Relaxed structures: Fm-3m Ni(111) on Pm-3m YAg(111)

4 cells of Ni(111) on 1 of YAg(111), with [01-1] along [10-1]; the film is strained by +4.1% and +4.1% in the plane and −4.5% along its normal. The learned potential PET-MAD placed the film on the substrate, for up to three pairs of terminations. DFT then relaxed up to 6 Å on each side of the interface, with the rest of the substrate held and the rest of the film rigid, and the same atoms of each slab alone.

The interface (6 Ag, 24 Ni and 6 Y atoms), relaxed in r2SCAN+rVV10:
36
Lattice="5.1053 0 0 -2.5527 4.4213 0 0 0 35.84" pbc="T T F"
Y 5.094 0.003 6.625
Ag -0.011 2.949 7.654
Y 2.546 1.473 8.608
Ag 5.099 0.002 9.595
Y 0.001 2.947 10.689
Ag 2.553 1.474 11.747
Y 0 0 12.789
Ag 0 2.946 13.813
Y 2.546 1.477 14.765
Ag -2.549 4.419 15.993
Y -0.007 2.951 17.249
Ag 2.543 1.479 17.601
Ni 5.104 0 19.495
Ni -1.26 2.222 19.663
Ni 1.252 2.224 19.665
Ni -0.002 4.401 19.663
Ni 1.246 0.727 21.551
Ni 3.841 0.729 21.553
Ni -0.007 2.951 21.586
Ni 2.546 2.978 21.551
Ni -0.008 1.476 23.516
Ni 2.544 1.478 23.493
Ni -1.287 3.69 23.516
Ni 1.27 3.689 23.516
Ni 2.541 0.006 25.475
Ni 5.094 0.006 25.475
Ni 1.265 2.217 25.475
Ni 3.818 2.217 25.475
Ni 1.265 0.743 27.388
Ni 3.818 0.743 27.388
Ni -0.011 2.954 27.388
Ni 2.541 2.954 27.388
Ni -0.011 1.48 29.302
Ni 2.541 1.48 29.302
Ni -1.288 3.69 29.302
Ni 1.265 3.69 29.302

The slab of Pm-3m YAg(111) alone (6 Ag and 6 Y atoms), relaxed in r2SCAN+rVV10:
12
Lattice="5.1053 0 0 -2.5527 4.4213 0 0 0 25.6" pbc="T T F"
Y 5.094 0.003 7.289
Ag -0.011 2.949 8.318
Y 2.546 1.473 9.272
Ag 5.099 0.002 10.259
Y 0.001 2.947 11.353
Ag 2.553 1.474 12.411
Y 0 0 13.453
Ag -0.002 2.949 14.54
Y 2.55 1.476 15.471
Ag 5.102 0.002 16.636
Y -0.002 2.949 17.653
Ag 2.558 1.471 18.28

The strained slab of Fm-3m Ni(111) alone (24 Ni atoms), relaxed in r2SCAN+rVV10:
24
Lattice="5.1053 0 0 -2.5527 4.4213 0 0 0 23.04" pbc="T T F"
Ni 2.548 0.001 6.631
Ni 5.101 0.001 6.631
Ni 1.272 2.212 6.631
Ni 3.824 2.212 6.631
Ni 1.271 0.739 8.557
Ni 3.823 0.739 8.557
Ni -0.006 2.95 8.557
Ni 2.547 2.95 8.557
Ni -0.011 1.479 10.51
Ni 2.541 1.479 10.51
Ni -1.288 3.69 10.51
Ni 1.265 3.69 10.51
Ni 2.546 0.003 12.477
Ni 5.099 0.003 12.477
Ni 1.27 2.214 12.477
Ni 3.823 2.214 12.477
Ni 1.27 0.74 14.39
Ni 3.823 0.74 14.39
Ni -0.006 2.95 14.39
Ni 2.546 2.95 14.39
Ni -0.006 1.477 16.303
Ni 2.546 1.477 16.303
Ni -1.283 3.687 16.303
Ni 1.27 3.687 16.303

The interface (6 Ag, 24 Ni and 6 Y atoms), relaxed in r2SCAN+rVV10:
36
Lattice="5.1053 0 0 -2.5527 4.4213 0 0 0 35.84" pbc="T T F"
Ag 0.001 2.954 6.765
Y 2.552 1.475 7.484
Ag 5.102 0 8.526
Y -0.002 2.948 9.611
Ag 2.548 1.476 10.551
Y 0 0 11.646
Ag 0 2.948 12.688
Y 2.566 1.472 13.828
Ag 0.014 0 14.531
Y 0.011 2.955 15.806
Ag 2.561 1.489 17.23
Y 0.007 0.016 17.502
Ni 0.023 2.964 19.243
Ni 1.349 0.782 19.537
Ni 3.796 0.786 19.54
Ni 2.576 2.903 19.538
Ni 0.028 0.014 21.431
Ni -1.211 2.248 21.429
Ni 1.269 2.245 21.427
Ni 0.027 4.394 21.428
Ni 0.028 1.487 23.38
Ni 2.581 1.489 23.359
Ni -1.248 3.699 23.382
Ni 1.306 3.7 23.38
Ni 1.31 0.749 25.341
Ni 3.863 0.749 25.341
Ni 0.034 2.959 25.341
Ni 2.586 2.959 25.341
Ni 0.034 0.012 27.255
Ni 2.586 0.012 27.255
Ni -1.243 2.222 27.255
Ni 1.31 2.222 27.255
Ni 0.034 1.486 29.168
Ni 2.586 1.486 29.168
Ni -1.243 3.696 29.168
Ni 1.31 3.696 29.168

The slab of Pm-3m YAg(111) alone (6 Ag and 6 Y atoms), relaxed in r2SCAN+rVV10:
12
Lattice="5.1053 0 0 -2.5527 4.4213 0 0 0 25.6" pbc="T T F"
Ag 0.001 2.954 7.282
Y 2.552 1.475 8
Ag 5.102 0 9.042
Y -0.002 2.948 10.127
Ag 2.548 1.476 11.068
Y 0 0 12.163
Ag 0 2.948 13.205
Y 2.542 1.48 14.237
Ag 5.092 0.009 15.317
Y -0.018 2.959 16.306
Ag 2.546 1.478 17.33
Y 5.096 0.006 18.324
